Relaxed point defects in In4PSbAs2 (P-42m)

Each is one defect in a periodic cell, named by the atoms that it adds and removes. Nearby atoms may have rearranged, and its site needn't be the most stable one. Unless it was free, the lattice is the bulk crystal's, which may come from another functional.

One In vacancy (As12In23P6Sb6, charge +1), loosely relaxed in r2SCAN:
47
Lattice="-6.1745 -6.1745 6.1671 -6.1745 6.1745 6.1671 -6.1745 0 -12.3341" pbc="T T T"
As -9.222 -0.008 -9.244
In -7.614 1.439 -7.691
P -6.128 -0.047 -6.222
Sb -9.229 3.131 -6.197
P -12.302 -6.114 -6.1
P -12.334 0.033 -6.117
In -7.632 -1.908 -5.105
Sb -10.737 -4.437 -4.835
In -10.777 1.458 -4.595
In -4.698 1.466 -4.634
In -13.749 4.677 -4.569
In -13.834 -1.342 -4.466
As -9.131 -0.227 -3.36
As -12.337 -3.115 -3.081
As -3.029 0.029 -3.111
As -12.283 3.077 -3.079
As -15.328 0.272 -2.869
In -10.832 -1.379 -1.653
In -7.628 1.371 -1.722
In -10.828 4.778 -1.684
In -4.692 -1.44 -1.648
In -13.828 1.994 -1.129
Sb -9.274 -3.065 -0.05
P -12.303 0.097 -0.058
Sb -9.199 3.091 -0.149
P -6.153 0.002 -0.046
In -7.626 -1.469 1.521
In -13.736 -1.409 1.47
In -10.773 1.482 1.524
In -4.714 1.492 1.544
In -7.611 4.702 1.495
As -15.426 0.123 2.94
As -12.328 -3.059 3.037
As -12.307 3.094 2.972
As -6.151 -3.119 3.077
As -9.187 0.015 3.068
As -6.133 3.151 3.089
In -4.874 -1.302 4.456
In -10.85 -1.448 4.573
In -7.611 1.518 4.598
In -13.756 1.552 4.552
In -7.651 -4.655 4.656
P -12.312 0.041 6.133
Sb -9.241 3.146 6.14
Sb -9.236 -2.996 6.236
In -10.796 1.468 7.723
In -10.808 -1.368 10.748

One In vacancy (As12In23P6Sb6, charge +3), relaxed in r2SCAN:
47
Lattice="-6.1745 -6.1745 6.1671 -6.1745 6.1745 6.1671 -6.1745 0 -12.3341" pbc="T T T"
In -7.632 -1.443 -10.755
As -9.237 -0.01 -9.22
In -7.611 1.457 -7.749
P -6.11 0.042 -6.211
Sb -9.196 3.142 -6.238
P -12.297 -6.091 -6.092
P -12.345 0.037 -6.133
Sb -10.676 -4.455 -4.882
In -10.798 1.525 -4.678
In -13.819 -1.465 -4.613
In -4.652 1.54 -4.594
In -7.398 -1.267 -4.455
As -12.29 -3.151 -3.166
As -9.255 0.007 -3.137
As -3.056 0.029 -3.095
As -12.299 3.128 -3.119
In -13.584 1.28 -1.79
In -10.812 -1.513 -1.611
In -4.672 -1.438 -1.591
In -7.582 1.479 -1.587
In -10.848 4.754 -1.615
Sb -9.191 3.158 -0.087
Sb -9.196 -3.07 -0.013
P -12.279 0 -0.031
P -6.136 0.013 -0.014
In -13.792 -1.432 1.526
In -10.767 1.515 1.475
In -7.61 4.755 1.542
In -7.61 -1.423 1.554
In -4.707 1.504 1.573
As -15.484 0.097 2.958
As -12.293 3.059 3.022
As -6.163 -3.125 3.076
As -12.338 -3.039 3.058
As -9.236 0.026 3.055
As -6.166 3.138 3.086
In -4.907 -1.302 4.447
In -7.66 -4.676 4.632
In -10.87 -1.426 4.572
In -13.807 1.503 4.55
In -7.633 1.498 4.565
P -12.337 0.042 6.118
Sb -9.209 3.136 6.134
Sb -9.276 -3.05 6.166
In -10.855 1.524 7.644
As -9.294 0.038 9.24
In -10.888 -1.43 10.788

One In vacancy (As12In23P6Sb6, charge -1), loosely relaxed in r2SCAN:
47
Lattice="-6.1745 -6.1745 6.1671 -6.1745 6.1745 6.1671 -6.1745 0 -12.3341" pbc="T T T"
As -9.185 0.004 -9.237
In -7.582 1.582 -7.73
P -6.281 -0.069 -6.181
Sb -9.286 3.131 -6.161
P -12.224 -6.078 -6.132
P -12.348 0.022 -6.085
Sb -9.869 -3.99 -5.277
In -7.878 -1.787 -4.769
In -4.737 1.413 -4.659
In -13.711 4.746 -4.688
In -13.756 -1.528 -4.463
In -10.863 1.527 -4.502
As -12.159 -3.202 -3.188
As -9.211 -0.047 -3.138
As -3.056 0.017 -3.119
As -15.371 0.032 -3.023
As -12.449 3.1 -3.003
In -10.935 4.911 -1.754
In -10.896 -1.468 -1.638
In -4.689 -1.43 -1.61
In -7.638 1.469 -1.621
In -14.015 1.61 -1.235
Sb -9.267 3.214 -0.181
Sb -9.259 -3.115 -0.039
P -12.274 0.033 -0.037
P -6.176 0.005 -0.016
In -13.742 -1.423 1.498
In -10.821 1.541 1.488
In -7.633 4.692 1.518
In -7.634 -1.498 1.553
In -4.689 1.465 1.551
As -15.33 0.275 2.833
As -12.315 -3.075 3.048
As -9.22 0.041 3.042
As -12.297 3.133 3.028
As -6.138 -3.133 3.113
As -6.164 3.083 3.063
In -4.852 -1.274 4.476
In -10.83 -1.464 4.571
In -13.704 1.519 4.57
In -7.633 1.494 4.617
In -7.611 -4.775 4.667
Sb -9.214 -3.065 6.177
P -12.299 -0.001 6.152
Sb -9.267 3.132 6.16
In -10.794 1.434 7.734
In -10.919 -1.409 10.763

One In vacancy (As12In23P6Sb6, charge -3), loosely relaxed in r2SCAN:
47
Lattice="-6.1745 -6.1745 6.1671 -6.1745 6.1745 6.1671 -6.1745 0 -12.3341" pbc="T T T"
In -7.536 -1.381 -10.856
As -9.21 -0.027 -9.227
In -7.526 1.581 -7.839
In -10.719 -1.57 -7.595
P -12.22 -6.057 -6.156
P -12.32 -0.007 -6.172
P -6.202 -0.022 -6.208
Sb -9.229 3.087 -6.193
Sb -9.645 -3.428 -5.769
In -7.779 -1.571 -4.764
In -10.879 1.497 -4.589
In -4.731 1.458 -4.648
In -13.729 -1.487 -4.508
As -12.106 -3.165 -3.274
As -6.22 -3.075 -3.106
As -15.405 0.015 -3.06
As -9.253 -0.017 -3.096
As -3.094 0.008 -3.102
As -12.377 3.114 -3.059
In -10.803 4.814 -1.681
In -10.975 -1.463 -1.605
In -4.713 -1.492 -1.599
In -7.647 1.463 -1.581
In -13.959 1.637 -1.423
Sb -9.269 -3.07 -0.033
P -12.388 0.029 0.002
P -6.168 -0.009 -0.006
Sb -9.285 3.103 -0.04
In -7.633 -1.5 1.573
In -13.891 -1.397 1.63
In -4.662 1.433 1.577
In -10.908 1.48 1.553
In -7.646 4.681 1.56
As -15.529 0.217 2.916
As -12.349 -3.081 3.075
As -6.139 -3.072 3.112
As -9.259 0.004 3.078
As -6.155 3.066 3.075
In -7.588 -4.763 4.621
In -10.859 -1.495 4.623
In -13.856 1.4 4.56
In -7.624 1.461 4.619
Sb -9.209 -3.091 6.189
P -12.341 -0.007 6.174
Sb -9.245 3.108 6.173
In -10.859 1.465 7.751
In -10.91 -1.428 10.799

One In vacancy (As12In23P6Sb6, charge +2, atomic moments summing to 0.5 μB), loosely relaxed in r2SCAN:
47
Lattice="-6.1745 -6.1745 6.1671 -6.1745 6.1745 6.1671 -6.1745 0 -12.3341" pbc="T T T"
As -9.211 -0.005 -9.256
In -7.617 1.473 -7.744
P -6.107 0.025 -6.236
Sb -9.217 3.134 -6.216
P -12.262 -6.107 -6.128
P -12.325 0.02 -6.141
Sb -10.645 -4.46 -4.898
In -13.803 -1.423 -4.556
In -7.441 -1.378 -4.57
In -10.829 1.519 -4.637
In -4.655 1.51 -4.608
In -13.747 4.715 -4.592
As -12.289 -3.144 -3.153
As -9.243 -0.038 -3.18
As -3.036 0.025 -3.102
As -12.341 3.083 -3.078
As -15.399 0.107 -3.037
In -10.862 4.747 -1.673
In -10.865 -1.457 -1.616
In -4.666 -1.444 -1.608
In -7.597 1.452 -1.619
In -13.894 1.652 -1.401
P -12.32 0.046 -0.053
Sb -9.213 3.14 -0.109
Sb -9.234 -3.06 -0.039
P -6.142 -0.001 -0.03
In -7.612 -1.45 1.544
In -13.751 -1.435 1.499
In -10.783 1.475 1.473
In -4.705 1.492 1.549
In -7.61 4.727 1.52
As -15.449 0.086 2.94
As -12.283 3.05 3.018
As -12.327 -3.061 3.052
As -6.144 -3.127 3.069
As -9.219 0.019 3.054
As -6.157 3.124 3.074
In -4.857 -1.31 4.435
In -7.639 -4.67 4.639
In -10.854 -1.444 4.569
In -13.805 1.505 4.554
In -7.62 1.492 4.578
P -12.328 0.032 6.114
Sb -9.207 3.135 6.143
Sb -9.246 -3.035 6.191
In -10.826 1.48 7.671
In -10.842 -1.423 10.728

One In vacancy (As12In23P6Sb6, charge -2, atomic moments summing to 0.5 μB), loosely relaxed in r2SCAN:
47
Lattice="-6.1745 -6.1745 6.1671 -6.1745 6.1745 6.1671 -6.1745 0 -12.3341" pbc="T T T"
In -7.542 -1.369 -10.848
As -9.23 -0.077 -9.179
In -7.55 1.565 -7.834
In -10.849 -1.59 -7.575
P -6.227 -0.026 -6.204
Sb -9.239 3.096 -6.198
P -12.213 -6.04 -6.15
P -12.345 0.007 -6.141
Sb -9.627 -3.477 -5.731
In -7.769 -1.584 -4.688
In -4.73 1.447 -4.644
In -10.874 1.506 -4.575
In -13.75 -1.498 -4.51
As -12.118 -3.173 -3.285
As -6.177 -3.072 -3.099
As -15.416 0.004 -3.061
As -9.25 -0.008 -3.086
As -3.091 0.004 -3.105
As -12.396 3.12 -3.051
In -10.852 4.862 -1.717
In -10.954 -1.484 -1.621
In -4.701 -1.474 -1.586
In -7.635 1.472 -1.58
In -13.939 1.557 -1.418
Sb -9.274 3.159 -0.089
Sb -9.267 -3.09 -0.032
P -12.341 0.017 -0.008
P -6.173 -0.008 -0.001
In -10.876 1.51 1.523
In -7.646 -1.49 1.568
In -13.845 -1.412 1.581
In -4.668 1.414 1.598
In -7.634 4.695 1.553
As -15.458 0.249 2.861
As -12.343 -3.078 3.068
As -6.169 -3.096 3.102
As -9.258 0.018 3.069
As -6.159 3.071 3.071
In -7.608 -4.772 4.629
In -10.855 -1.49 4.616
In -13.816 1.435 4.563
In -7.627 1.471 4.609
Sb -9.224 -3.101 6.195
P -12.328 0.006 6.166
Sb -9.236 3.119 6.172
In -10.844 1.477 7.746
In -10.925 -1.427 10.797

One Sb vacancy (As12In24P6Sb5, charge +1), relaxed in r2SCAN:
47
Lattice="-6.1745 -6.1745 6.1671 -6.1745 6.1745 6.1671 -6.1745 0 -12.3341" pbc="T T T"
As -9.265 -0.037 -9.18
In -7.617 1.477 -7.767
In -10.451 -1.605 -7.299
P -6.239 -0.038 -6.204
Sb -9.259 3.065 -6.168
P -12.28 -0.036 -6.135
In -8.078 -1.618 -5.064
In -13.821 -1.424 -4.605
In -4.754 1.429 -4.62
In -10.899 1.474 -4.565
In -11.056 -4.842 -4.459
As -6.357 -3.005 -3.292
As -9.246 -0.045 -3.165
As -12.313 -3.013 -3.073
As -3.082 0.014 -3.101
As -12.375 3.169 -3.103
In -4.778 -1.482 -1.682
In -13.636 1.344 -1.711
In -7.615 1.416 -1.615
In -10.868 4.757 -1.565
In -10.779 -1.437 -1.53
Sb -9.247 3.067 -0.064
P -12.326 0.009 0.029
P -6.17 -0.038 -0.007
Sb -9.223 -3.096 0.072
In -13.808 -1.502 1.548
In -1.566 -1.44 1.522
In -7.655 4.718 1.525
In -4.729 1.418 1.602
In -10.875 1.531 1.593
In -7.566 -1.48 1.666
As -15.384 0.045 3.05
As -12.327 -3.081 3.088
As -9.253 0.017 3.093
As -6.188 3.094 3.073
As -5.987 -3.004 3.278
In -7.641 -4.639 4.568
In -10.858 -1.452 4.631
In -7.586 1.431 4.617
In -13.774 1.555 4.579
In -4.706 4.673 4.615
P -6.191 -6.163 6.131
Sb -9.298 3.077 6.087
Sb -9.273 -3.103 6.22
P -12.345 0.049 6.163
In -10.914 1.549 7.751
As -9.304 0.041 9.279

One Sb vacancy (As12In24P6Sb5, charge -1), relaxed in r2SCAN:
47
Lattice="-6.1745 -6.1745 6.1671 -6.1745 6.1745 6.1671 -6.1745 0 -12.3341" pbc="T T T"
In -7.655 -1.441 -10.698
As -9.369 -0.268 -8.991
In -7.687 1.405 -7.751
In -10.916 -1.968 -7.186
P -6.14 -0.05 -6.271
Sb -9.261 3.095 -6.169
P -12.374 -0.044 -6.074
In -7.603 -1.967 -5.151
In -10.946 -4.199 -5.038
In -4.741 1.443 -4.659
In -10.834 1.409 -4.587
In -13.912 -1.301 -4.391
As -9.145 -0.264 -3.351
As -12.415 -3.068 -3.074
As -3.114 -0.029 -3.13
As -12.277 3.11 -3.098
As -15.415 0.281 -2.799
In -10.775 4.871 -1.786
In -7.648 1.333 -1.706
In -4.712 -1.501 -1.594
In -10.862 -1.44 -1.644
In -13.751 1.981 -1.128
Sb -9.248 3.081 -0.17
Sb -9.261 -3.092 -0.028
P -6.169 -0.029 -0.007
P -12.286 0.058 -0.032
In -13.8 -1.391 1.505
In -7.639 4.642 1.513
In -7.626 -1.5 1.581
In -10.79 1.462 1.556
In -4.69 1.333 1.696
As -15.453 0.283 2.788
As -12.363 -3.084 3.04
As -12.324 3.069 3.007
As -9.226 -0.03 3.117
As -6.151 3.09 3.119
As -6.193 -3.104 3.15
In -13.8 1.48 4.533
In -7.728 -4.708 4.601
In -10.875 -1.528 4.647
In -7.601 1.44 4.648
P -6.232 -6.112 6.191
P -12.347 0.009 6.163
Sb -9.254 3.08 6.184
Sb -9.268 -3.089 6.329
In -10.891 1.481 7.793
In -10.892 -1.389 10.823

One Sb vacancy (As12In24P6Sb5, charge -3), relaxed in r2SCAN:
47
Lattice="-6.1745 -6.1745 6.1671 -6.1745 6.1745 6.1671 -6.1745 0 -12.3341" pbc="T T T"
In -7.636 -1.455 -10.705
As -9.302 -0.124 -9.094
In -7.579 1.518 -7.853
In -10.575 -1.717 -7.002
P -6.145 0.042 -6.261
Sb -9.258 3.049 -6.17
P -12.369 0.041 -6.076
In -10.598 -4.405 -5.286
In -7.94 -1.709 -5.326
In -4.706 1.469 -4.657
In -13.826 -1.374 -4.465
In -10.94 1.523 -4.484
As -6.317 -3.034 -3.283
As -12.218 -3.118 -3.248
As -9.213 -0.124 -3.241
As -3.102 -0.017 -3.116
As -6.168 3.052 -3.064
As -15.401 0.133 -2.912
As -12.473 3.063 -2.923
In -4.79 -1.531 -1.661
In -10.866 4.804 -1.711
In -10.882 -1.459 -1.635
In -7.687 1.366 -1.623
In -14.103 1.774 -0.878
Sb -9.293 3.08 -0.092
Sb -9.21 -3.068 -0.009
P -12.316 -0.036 0.014
P -6.17 -0.033 -0.004
In -7.654 4.667 1.512
In -13.806 -1.476 1.57
In -4.653 1.365 1.615
In -10.886 1.452 1.572
In -7.551 -1.532 1.653
As -15.467 0.133 2.893
As -9.237 -0.015 3.106
As -6.174 3.051 3.056
As -6.024 -3.037 3.271
In -13.815 1.47 4.507
In -7.629 -4.721 4.582
In -10.86 -1.505 4.645
In -7.633 1.468 4.652
P -6.202 6.137 6.138
Sb -9.222 -3.098 6.248
P -12.348 0.017 6.158
Sb -9.305 3.11 6.167
In -10.88 1.47 7.811
In -10.879 -1.475 10.751

One Sb vacancy (As12In24P6Sb5, charge -2, atomic moments summing to 0.5 μB), relaxed in r2SCAN:
47
Lattice="-6.1745 -6.1745 6.1671 -6.1745 6.1745 6.1671 -6.1745 0 -12.3341" pbc="T T T"
In -7.64 -1.449 -10.707
As -9.328 -0.191 -9.049
In -7.631 1.463 -7.802
In -10.719 -1.844 -7.092
P -6.144 -0.007 -6.268
Sb -9.26 3.071 -6.17
P -12.369 -0.005 -6.072
In -10.772 -4.299 -5.152
In -7.798 -1.84 -5.243
In -4.725 1.45 -4.657
In -10.887 1.467 -4.535
In -13.87 -1.342 -4.429
As -9.186 -0.191 -3.289
As -12.315 -3.095 -3.162
As -6.245 -3.058 -3.233
As -3.105 -0.022 -3.121
As -6.178 3.068 -3.094
As -12.376 3.083 -3.01
As -15.413 0.204 -2.859
In -10.822 4.835 -1.751
In -7.67 1.35 -1.661
In -4.754 -1.517 -1.631
In -10.876 -1.449 -1.633
In -13.926 1.878 -1.011
Sb -9.272 3.083 -0.128
Sb -9.237 -3.084 -0.017
P -12.3 0.008 -0.002
P -6.171 -0.034 -0.005
P -0.041 0.01 -0.009
In -13.801 -1.437 1.539
In -7.646 4.656 1.514
In -7.589 -1.518 1.622
In -10.842 1.463 1.567
In -4.672 1.349 1.653
As -15.454 0.206 2.842
As -9.234 -0.019 3.111
As -6.163 3.068 3.088
As -6.096 -3.059 3.222
In -13.803 1.479 4.519
In -7.673 -4.711 4.588
In -10.867 -1.515 4.644
In -7.616 1.45 4.652
P -12.347 0.015 6.16
Sb -9.281 3.095 6.174
Sb -9.246 -3.094 6.284
In -10.889 1.479 7.803
In -10.886 -1.435 10.784

One Sb vacancy (As12In24P6Sb5, charge -4, atomic moments summing to 0.6 μB), relaxed in r2SCAN:
47
Lattice="-6.1745 -6.1745 6.1671 -6.1745 6.1745 6.1671 -6.1745 0 -12.3341" pbc="T T T"
In -7.6 -1.428 -10.726
As -9.283 -0.105 -9.132
In -7.574 1.516 -7.842
In -10.508 -1.788 -7.089
P -6.188 0.005 -6.228
Sb -9.258 3.05 -6.173
P -12.325 0.007 -6.11
In -10.523 -4.338 -5.226
In -8.011 -1.782 -5.235
In -4.724 1.454 -4.669
In -13.809 -1.382 -4.492
In -10.941 1.521 -4.496
As -12.219 -3.109 -3.23
As -6.302 -3.044 -3.238
As -9.23 -0.101 -3.204
As -3.108 -0.014 -3.11
As -6.172 3.052 -3.072
As -15.402 0.11 -2.956
As -12.473 3.069 -2.943
In -10.884 4.794 -1.683
In -4.775 -1.534 -1.634
In -10.915 -1.43 -1.614
In -7.696 1.388 -1.613
In -14.178 1.84 -0.944
Sb -9.301 3.082 -0.065
Sb -9.237 -3.069 -0.022
P -12.357 0.005 0.016
P -6.17 -0.015 -0.005
In -7.656 4.668 1.53
In -13.816 -1.463 1.57
In -7.566 -1.536 1.628
In -10.9 1.448 1.586
In -4.641 1.385 1.607
As -15.467 0.11 2.939
As -9.234 -0.016 3.101
As -6.17 3.049 3.062
As -6.038 -3.046 3.227
In -13.812 1.456 4.522
In -7.614 -4.728 4.569
In -10.86 -1.509 4.63
In -7.617 1.45 4.663
Sb -9.213 -3.098 6.221
P -12.348 -0.004 6.159
Sb -9.278 3.108 6.179
In -10.883 1.455 7.797
In -10.873 -1.466 10.749
P -12.335 0.001 12.302

One As vacancy (As11In24P6Sb6, charge +1), relaxed in r2SCAN:
47
Lattice="-6.1745 -6.1745 6.1671 -6.1745 6.1745 6.1671 -6.1745 0 -12.3341" pbc="T T T"
As -9.313 -0.059 -9.145
In -10.885 -1.584 -7.579
In -7.767 1.54 -7.646
P -6.263 -0.01 -6.204
P -12.362 -0.003 -6.119
Sb -9.411 3.172 -6.07
Sb -9.431 -3.359 -5.877
In -7.719 -1.52 -4.676
In -4.696 1.337 -4.653
In -13.834 -1.491 -4.586
In -10.976 1.478 -4.494
In -11.002 -5.127 -4.174
As -9.22 0.028 -3.124
As -3.019 0 -3.11
As -12.415 -3.116 -3.041
As -15.412 -0.022 -3.022
As -12.45 3.116 -3.028
In -10.986 5.124 -1.979
In -10.819 -1.487 -1.693
In -4.675 -1.397 -1.595
In -7.665 1.527 -1.568
In -13.892 1.517 -1.476
Sb -9.349 3.359 -0.304
P -12.22 0.046 -0.098
Sb -9.283 -3.143 -0.05
P -6.195 0.023 -0.026
P -0.091 -0.014 0.051
In -13.408 -1.751 1.218
In -10.748 1.583 1.41
In -7.618 -1.5 1.537
In -7.667 4.652 1.502
In -1.573 -1.509 1.565
In -4.724 1.42 1.621
As -9.205 0.07 2.991
As -12.252 3.142 2.971
As -12.229 -3.124 3.077
As -6.171 -3.097 3.106
As -6.187 3.096 3.079
In -10.772 -1.418 4.536
In -7.649 -4.678 4.64
In -7.621 1.478 4.622
In -13.366 1.766 4.874
Sb -9.332 3.062 6.143
Sb -9.304 -3.099 6.192
P -12.24 -0.05 6.202
In -10.827 1.451 7.818
In -10.97 -1.393 10.777

One As vacancy (As11In24P6Sb6, charge -1), relaxed in r2SCAN:
47
Lattice="-6.1745 -6.1745 6.1671 -6.1745 6.1745 6.1671 -6.1745 0 -12.3341" pbc="T T T"
In -7.74 -1.506 -10.743
As -9.284 -0.004 -9.1
In -10.87 -1.588 -7.595
In -7.755 1.646 -7.544
P -6.282 0.018 -6.16
P -12.33 0.02 -6.13
Sb -9.414 -3.355 -5.877
Sb -9.216 3.376 -5.847
In -4.67 1.466 -4.715
In -7.697 -1.525 -4.614
In -13.813 -1.444 -4.557
In -10.901 1.547 -4.541
In -11.039 -5.11 -4.162
As -9.259 0.012 -3.082
As -3.065 -0.002 -3.134
As -12.41 -3.075 -3.008
As -15.455 -0.002 -3.034
As -12.447 3.096 -3.018
In -11.036 5.137 -1.944
In -4.706 -1.444 -1.609
In -7.62 1.545 -1.621
In -10.823 -1.519 -1.55
In -13.852 1.464 -1.45
Sb -9.107 -3.35 -0.288
Sb -9.305 3.378 -0.323
P -12.238 0.022 -0.006
P -6.188 0.02 -0.034
P -0.081 -0.039 0.042
In -7.646 -1.589 1.429
In -10.764 1.646 1.375
In -7.623 4.696 1.485
In -4.706 1.423 1.612
In -13.662 -1.037 1.949
As -9.233 -0.003 2.93
As -12.25 -3.083 3.02
As -12.281 3.093 3.009
As -6.171 -3.102 3.083
As -6.173 3.092 3.085
In -13.661 1.063 4.164
In -7.639 -4.73 4.603
In -10.781 -1.505 4.573
In -7.636 1.419 4.556
In -4.721 4.698 4.682
P -12.267 -0.038 6.123
Sb -9.297 3.055 6.122
Sb -9.222 -3.116 6.208
In -10.88 1.444 7.728

One As vacancy (As11In24P6Sb6, charge -3), relaxed in r2SCAN:
47
Lattice="-6.1745 -6.1745 6.1671 -6.1745 6.1745 6.1671 -6.1745 0 -12.3341" pbc="T T T"
As -9.234 0.001 -9.193
In -10.84 -1.513 -7.658
In -7.625 1.579 -7.666
P -12.32 0.017 -6.133
P -6.221 0.03 -6.11
Sb -9.35 -3.246 -6.036
Sb -9.165 3.242 -6.022
In -7.655 -1.528 -4.6
In -10.863 1.561 -4.57
In -4.773 1.581 -4.605
In -13.792 4.681 -4.596
In -13.738 -1.521 -4.547
In -10.639 -5.322 -4.404
As -12.213 -3.213 -3.154
As -15.371 -0.005 -3.057
As -9.257 0.002 -3.087
As -3.15 -0.007 -3.113
As -12.228 3.247 -3.001
In -10.64 5.353 -1.753
In -10.861 -1.522 -1.572
In -4.785 -1.521 -1.622
In -13.745 1.574 -1.563
In -7.66 1.56 -1.593
Sb -9.167 -3.232 -0.135
P -12.299 0.025 -0.059
Sb -9.357 3.242 -0.14
P -6.2 0.015 -0.034
In -7.678 -1.511 1.499
In -10.896 1.569 1.496
In -4.684 1.42 1.559
In -7.662 4.651 1.557
In -14.049 -0.823 1.762
As -12.469 -2.932 3.004
As -9.285 0.002 3.03
As -6.173 -3.076 3.086
As -12.478 2.952 3.148
As -6.171 3.032 3.085
In -14.06 0.855 4.407
In -7.658 -4.747 4.574
In -10.904 -1.494 4.599
In -7.661 1.424 4.61
In -4.679 4.652 4.612
P -6.196 6.126 6.106
Sb -9.233 -3.092 6.168
P -12.325 -0.047 6.225
Sb -9.289 3.085 6.166
In -10.865 1.431 7.76

One As vacancy (As11In24P6Sb6, charge +2, atomic moments summing to 0.4 μB), relaxed in r2SCAN:
47
Lattice="-6.1745 -6.1745 6.1671 -6.1745 6.1745 6.1671 -6.1745 0 -12.3341" pbc="T T T"
In -7.735 -1.418 -10.729
As -9.318 0.041 -9.191
In -7.762 1.531 -7.639
Sb -9.227 -3.142 -6.137
P -12.327 0.015 -6.149
P -6.297 0.043 -6.086
Sb -9.238 3.268 -5.981
In -11.309 -4.408 -4.896
In -13.834 -1.413 -4.598
In -10.866 1.494 -4.597
In -4.658 1.472 -4.642
In -7.707 -1.477 -4.506
As -9.292 0.023 -3.057
As -3.108 -0.027 -3.116
As -12.447 3.061 -3.107
As -12.443 -3.05 -2.997
In -13.839 1.371 -1.568
In -7.593 1.446 -1.621
In -10.826 -1.511 -1.549
In -4.691 -1.477 -1.549
In -11.294 4.419 -1.232
Sb -9.178 -3.254 -0.164
Sb -9.131 3.185 -0.092
P -12.234 0.044 -0.024
P -6.173 -0.009 -0.022
P -0.099 -0.044 -0.049
In -7.629 -1.544 1.482
In -10.737 1.526 1.493
In -4.724 1.482 1.549
In -7.578 4.755 1.594
In -13.585 -1.339 1.673
As -9.216 -0.033 3.015
As -12.257 3.09 3.006
As -12.243 -3.098 3.106
As -6.179 -3.097 3.077
As -6.166 3.085 3.093
In -7.696 -4.714 4.531
In -13.572 1.344 4.489
In -10.774 -1.483 4.614
In -4.725 -1.496 4.628
In -7.624 1.437 4.574
Sb -9.229 3.079 6.15
Sb -9.207 -3.109 6.189
P -12.237 -0.04 6.185
In -10.852 1.513 7.736
As -9.304 -0.016 9.257
In -10.878 -1.49 10.788

One As vacancy (As11In24P6Sb6, charge -2, atomic moments summing to 0.5 μB), relaxed in r2SCAN:
47
Lattice="-6.1745 -6.1745 6.1671 -6.1745 6.1745 6.1671 -6.1745 0 -12.3341" pbc="T T T"
In -7.673 -1.5 -10.753
As -9.256 -0.002 -9.148
In -10.852 -1.554 -7.631
In -7.689 1.612 -7.604
P -12.325 0.015 -6.137
P -6.248 0.022 -6.139
Sb -9.374 -3.297 -5.957
Sb -9.199 3.308 -5.938
In -4.722 1.515 -4.657
In -13.778 -1.481 -4.559
In -7.672 -1.518 -4.606
In -10.884 1.548 -4.559
In -10.855 -5.186 -4.27
As -12.316 -3.138 -3.08
As -9.259 0.006 -3.084
As -3.109 -0.007 -3.119
As -15.411 -0.005 -3.049
As -12.339 3.164 -3.009
In -10.849 5.223 -1.872
In -10.844 -1.514 -1.558
In -4.744 -1.482 -1.609
In -7.638 1.546 -1.604
In -13.799 1.512 -1.506
Sb -9.143 -3.292 -0.206
Sb -9.324 3.309 -0.229
P -12.27 0.023 -0.027
P -6.194 0.014 -0.029
In -10.831 1.611 1.438
In -7.665 -1.552 1.468
In -7.643 4.68 1.523
In -4.694 1.422 1.588
In -13.846 -0.951 1.876
As -12.359 -3.015 3.011
As -9.263 0 2.981
As -6.171 -3.091 3.083
As -12.376 3.029 3.08
As -6.172 3.066 3.083
In -13.847 0.985 4.273
In -7.645 -4.739 4.589
In -10.848 -1.5 4.584
In -7.648 1.421 4.579
In -4.701 4.681 4.644
Sb -9.289 3.069 6.146
Sb -9.23 -3.105 6.183
P -12.297 -0.041 6.174
P -6.223 6.133 6.157
In -10.873 1.438 7.742

One As vacancy (As11In24P6Sb6, charge -4, atomic moments summing to 0.6 μB), relaxed in r2SCAN:
47
Lattice="-6.1745 -6.1745 6.1671 -6.1745 6.1745 6.1671 -6.1745 0 -12.3341" pbc="T T T"
As -9.211 -0.007 -9.234
In -10.82 -1.494 -7.688
In -7.59 1.548 -7.7
P -12.33 -0.001 -6.153
P -6.151 0.017 -6.163
Sb -9.323 -3.184 -6.067
Sb -9.158 3.182 -6.078
In -7.618 -1.482 -4.629
In -10.856 1.535 -4.598
In -4.77 1.575 -4.606
In -13.759 4.669 -4.616
In -13.759 -1.503 -4.536
In -10.581 -5.239 -4.362
As -12.213 -3.168 -3.152
As -15.4 0.012 -3.055
As -9.258 -0.006 -3.086
As -3.118 0.01 -3.116
As -6.305 -3.176 -3.016
As -12.219 3.205 -3.023
In -10.55 5.268 -1.83
In -4.762 -1.503 -1.632
In -7.664 1.533 -1.568
In -13.745 1.569 -1.562
In -10.9 -1.475 -1.539
Sb -9.193 -3.175 -0.105
Sb -9.363 3.181 -0.092
P -12.37 0.012 -0.001
P -6.188 -0.002 -0.013
In -7.697 -1.494 1.526
In -10.93 1.544 1.53
In -4.681 1.421 1.558
In -7.664 4.643 1.553
In -14.146 -0.908 1.837
As -12.474 -2.972 3.024
As -6.173 -3.066 3.086
As -9.309 -0.004 3.067
As -6.173 3.024 3.086
In -14.119 0.932 4.367
In -7.636 -4.748 4.587
In -10.935 -1.505 4.615
In -7.666 1.422 4.614
In -4.68 4.646 4.614
P -6.157 6.149 6.121
Sb -9.235 -3.091 6.171
P -12.363 -0.026 6.211
Sb -9.289 3.085 6.165
In -10.889 1.429 7.75
